Relaxed crystal structures

Fe14AlGe (Pm-3m), relaxed in r2SCAN:
{"group": "Pm-3m", "cell": {"a": 5.761}, "sites": [["Al", "1a", 0, 0, 0], ["Fe", "3c", 0, 0.5, 0.5], ["Fe", "3d", 0.5, 0, 0], ["Fe", "8g", 0.2503, 0.2503, 0.2503], ["Ge", "1b", 0.5, 0.5, 0.5]]}
